Relaxed crystal structures

Hf5Ge4 (Pnma), relaxed in r2SCAN:
{"group": "Pnma", "cell": {"a": 7.026, "b": 13.413, "c": 7.105}, "sites": [["Hf", "4c", 0.1837, 0.25, 0.0027], ["Hf", "8d", 0.0164, 0.0953, 0.3232], ["Hf", "8d", 0.1432, 0.6235, 0.1659], ["Ge", "4c", 0.0558, 0.25, 0.6127], ["Ge", "4c", 0.3228, 0.25, 0.3541], ["Ge", "8d", 0.1998, 0.0409, 0.9651]]}

Hf5Sb4 (P63/mcm), relaxed in r2SCAN:
{"group": "P6_3/mcm", "cell": {"a": 8.754, "c": 5.86}, "sites": [["Hf", "4d", "1/3", "2/3", 0], ["Hf", "6g", 0.2857, 0, 0.25], ["Sb", "6g", 0.6135, 0, 0.25], ["Sb", "2b", 0, 0, 0]]}

Hf5Sb3As (P63/mcm), relaxed in r2SCAN:
{"group": "P6_3/mcm", "cell": {"a": 8.551, "c": 5.859}, "sites": [["Hf", "4d", "1/3", "2/3", 0], ["Hf", "6g", 0.2662, 0, 0.25], ["Sb", "6g", 0.6062, 0, 0.25], ["As", "2b", 0, 0, 0]]}

Hf5As4 (I4/m), relaxed in r2SCAN:
{"group": "I4/m", "cell": {"a": 10.482, "c": 3.67}, "sites": [["Hf", "2a", 0, 0, 0], ["Hf", "8h", 0.2914, 0.3848, 0], ["As", "8h", 0.0729, 0.2549, 0]]}

Hf5Au4 (I4/mmm), relaxed in r2SCAN:
{"group": "I4/mmm", "cell": {"a": 3.395, "c": 30.738}, "sites": [["Hf", "2a", 0, 0, 0], ["Hf", "4e", 0, 0, 0.1121], ["Hf", "4e", 0, 0, 0.3252], ["Au", "4e", 0, 0, 0.443], ["Au", "4e", 0, 0, 0.2231]]}

Hf5As4 (Cmce), relaxed in r2SCAN:
{"group": "Cmce", "cell": {"a": 13.392, "b": 7.175, "c": 7.089}, "sites": [["Hf", "4a", 0, 0, 0], ["Hf", "16g", 0.1346, 0.1538, 0.3441], ["As", "8d", 0.1995, 0, 0], ["As", "8f", 0, 0.143, 0.6421]]}

Hf3Ta2Ge2As2 (Pnma), relaxed in r2SCAN:
{"group": "Pnma", "cell": {"a": 6.862, "b": 13.171, "c": 7.043}, "sites": [["Hf", "4c", 0.1641, 0.25, -0.003], ["Hf", "8d", 0.0194, 0.0884, 0.3305], ["Ta", "8d", 0.1762, 0.624, 0.1539], ["As", "4c", 0.0262, 0.25, 0.6281], ["As", "4c", 0.3125, 0.25, 0.3405], ["Ge", "8d", 0.181, 0.0424, 0.9595]]}

Hf5As4 (P-3m1), relaxed in r2SCAN:
{"group": "P-3m1", "cell": {"a": 3.693, "c": 15.571}, "sites": [["Hf", "1a", 0, 0, 0], ["Hf", "2d", "1/3", "2/3", 0.7941], ["Hf", "2d", "1/3", "2/3", 0.5747], ["As", "2d", "1/3", "2/3", 0.1031], ["As", "2c", 0, 0, 0.3145]]}

Hf5As4 (I4/m), relaxed in r2SCAN:
{"group": "I4/m", "cell": {"a": 8.322, "c": 5.353}, "sites": [["Hf", "2b", 0, 0, 0.5], ["Hf", "8h", 0.2884, 0.1021, 0], ["As", "8h", 0.1961, 0.4074, 0]]}

Hf5As4 (C2/m), relaxed in r2SCAN:
{"group": "C2/m", "cell": {"a": 11.71, "b": 5.317, "c": 8.138, "beta": 133.88}, "sites": [["Hf", "2a", 0, 0, 0], ["Hf", "4i", 0.1961, 0, 0.814], ["Hf", "4i", 0.4306, 0, 0.7115], ["As", "4i", 0.1089, 0, 0.4113], ["As", "4i", 0.315, 0, 0.2384]]}

Hf5As4 (P63/mcm), relaxed in r2SCAN:
{"group": "P6_3/mcm", "cell": {"a": 8.212, "c": 5.624}, "sites": [["Hf", "4d", "1/3", "2/3", 0], ["Hf", "6g", 0.2773, 0, 0.25], ["As", "6g", 0.6088, 0, 0.25], ["As", "2b", 0, 0, 0]]}
